Relaxed point defects in CsScTe2 (R-3m)

Each is one defect in a periodic cell, named by the atoms that it adds and removes. Nearby atoms may have rearranged, and its site needn't be the most stable one. Unless it was free, the lattice is the bulk crystal's, which may come from another functional.

One Te vacancy (Cs12Sc12Te23, charge +2), relaxed in r2SCAN+rVV10:
47
Lattice="-8.6317 2.4918 -8.7874 -2.1579 -8.7211 -8.7874 -10.7896 1.2459 8.7874" pbc="T T T"
Cs -10.793 -6.225 -17.562
Te -12.868 -5.021 -14.645
Sc -10.781 -3.424 -13.351
Te -6.519 -6.26 -11.585
Te -12.893 -2.512 -11.576
Te -8.68 -2.52 -11.58
Cs -12.959 -4.976 -8.759
Cs -8.615 -4.983 -8.754
Cs -4.336 -5.026 -8.782
Cs -17.288 -4.944 -8.787
Cs -10.746 -1.196 -8.758
Cs -6.528 -1.23 -8.782
Te -13.086 -0.074 -6.072
Te -8.615 -7.485 -5.988
Te -15.131 -3.738 -5.984
Te -10.798 -3.713 -5.994
Te -6.449 -3.717 -5.978
Te -19.5 -3.779 -5.871
Te -8.629 0.094 -5.86
Sc -11.069 1.088 -4.564
Sc -6.2 1.101 -4.567
Sc -15.049 -6.217 -4.368
Sc -10.776 -6.217 -4.411
Sc -6.476 -6.218 -4.395
Sc -17.276 -2.498 -4.376
Sc -12.989 -2.537 -4.37
Sc -8.628 -2.495 -4.401
Sc -4.307 -2.487 -4.357
Sc -15.172 1.239 -4.37
Te -12.931 -4.987 -2.773
Te -8.633 -4.982 -2.81
Te -15.139 -1.262 -2.78
Te -10.779 -1.209 -2.816
Te -6.468 -1.184 -2.793
Te -2.142 -1.235 -2.792
Te -17.262 2.511 -2.776
Te -12.916 2.485 -2.817
Cs -6.522 -3.769 -0.06
Cs -12.918 0.018 -0.113
Cs -10.776 -3.767 -0.001
Cs -8.626 -0.026 0.037
Cs -4.25 0.019 0.031
Te -12.938 -2.351 2.709
Te -14.977 1.189 2.709
Te -8.656 -2.513 2.804
Te -10.785 1.25 2.793
Sc -10.756 -1.202 4.421

One interstitial Sc atom (Cs12Sc13Te24, charge +3), relaxed in r2SCAN+rVV10:
49
Lattice="-8.6317 2.4918 -8.7874 -2.1579 -8.7211 -8.7874 -10.7896 1.2459 8.7874" pbc="T T T"
Sc -10.818 -3.893 -13.167
Te -10.85 -6.268 -11.555
Te -6.549 -6.219 -11.568
Te -12.939 -2.558 -11.579
Te -8.659 -2.562 -11.573
Cs -12.988 -4.97 -8.781
Cs -8.689 -5.016 -8.781
Cs -17.233 -4.924 -8.811
Cs -6.496 -1.274 -8.835
Cs -10.792 -1.233 -8.809
Te -6.521 -3.765 -6.063
Te -8.63 -7.477 -6.023
Te -4.311 -7.481 -6.036
Te -19.443 -3.748 -6.012
Te -15.106 -3.683 -6.032
Te -10.794 -3.738 -6.017
Te -12.944 0.001 -6.036
Te -8.639 0.01 -6.033
Sc -6.478 -6.268 -4.45
Sc -10.815 1.233 -4.457
Sc -10.624 -6.138 -4.355
Sc -17.278 -2.501 -4.41
Sc -8.667 -2.476 -4.448
Sc -12.918 -2.441 -4.419
Sc -15.043 1.249 -4.423
Sc -6.621 1.296 -4.38
Sc -15.092 -5.855 -4.256
Sc -4.647 -2.682 -4.283
Te -2.162 -1.251 -2.952
Te -12.873 -4.941 -2.774
Te -8.559 -4.943 -2.805
Te -15.127 -1.257 -2.847
Te -10.762 -1.247 -2.842
Te -6.526 -1.207 -2.788
Te -17.184 2.528 -2.776
Te -12.933 2.52 -2.842
Cs -12.965 0.007 -0.332
Cs -15.131 -3.735 -0.045
Cs -10.73 -3.733 -0.023
Cs -6.423 -3.716 -0.043
Cs -8.634 -0.035 0.005
Cs -4.299 -0.012 -0.024
Te -15.226 1.32 2.748
Te -12.945 -2.637 2.757
Te -8.58 -2.518 2.757
Te -10.649 1.323 2.796
Sc -12.941 0.001 3.119
Sc -10.456 -1.422 4.527
Cs -10.796 1.238 8.757

Sc in place of one Cs atom (Cs11Sc13Te24, charge +2), relaxed in r2SCAN+rVV10:
48
Lattice="-8.6317 2.4918 -8.7874 -2.1579 -8.7211 -8.7874 -10.7896 1.2459 8.7874" pbc="T T T"
Sc -10.816 -3.808 -13.139
Te -10.796 -6.233 -11.478
Te -6.516 -6.213 -11.522
Te -12.926 -2.484 -11.522
Te -8.635 -2.534 -11.523
Cs -15.057 -1.217 -8.774
Cs -4.308 -5.078 -8.722
Cs -17.379 -4.953 -8.712
Cs -12.969 -5 -8.724
Cs -8.653 -4.994 -8.733
Cs -6.549 -1.191 -8.721
Cs -10.683 -1.137 -8.749
Te -8.56 -7.519 -5.994
Te -6.526 -3.769 -5.983
Te -15.111 -3.672 -5.995
Te -10.795 -3.655 -5.99
Te -12.892 0.036 -6.003
Te -4.272 -7.516 -5.948
Te -19.474 -3.767 -5.944
Te -8.643 0.057 -5.949
Sc -15.405 -6.064 -4.499
Sc -10.469 -6.048 -4.498
Sc -4.478 -2.581 -4.409
Sc -17.31 -2.518 -4.378
Sc -8.62 -2.397 -4.35
Sc -12.936 -2.331 -4.39
Sc -14.961 1.179 -4.39
Sc -6.384 -6.268 -4.349
Sc -10.751 1.267 -4.308
Sc -6.548 1.258 -4.349
Te -8.57 -4.948 -2.753
Te -12.949 -4.813 -2.763
Te -15.114 -1.252 -2.75
Te -2.295 -1.331 -2.795
Te -17.12 2.409 -2.762
Te -10.799 -1.255 -2.718
Te -6.463 -1.232 -2.733
Te -12.956 2.484 -2.72
Cs -4.171 0.03 0.038
Cs -10.824 -3.863 0.075
Cs -12.939 0.009 0.068
Cs -8.663 -0.004 0.068
Te -13.014 -2.529 2.805
Te -8.579 -2.524 2.792
Te -15.172 1.213 2.808
Te -10.78 1.253 3.089
Sc -10.8 -1.587 4.284
Sc -10.784 1.251 5.919
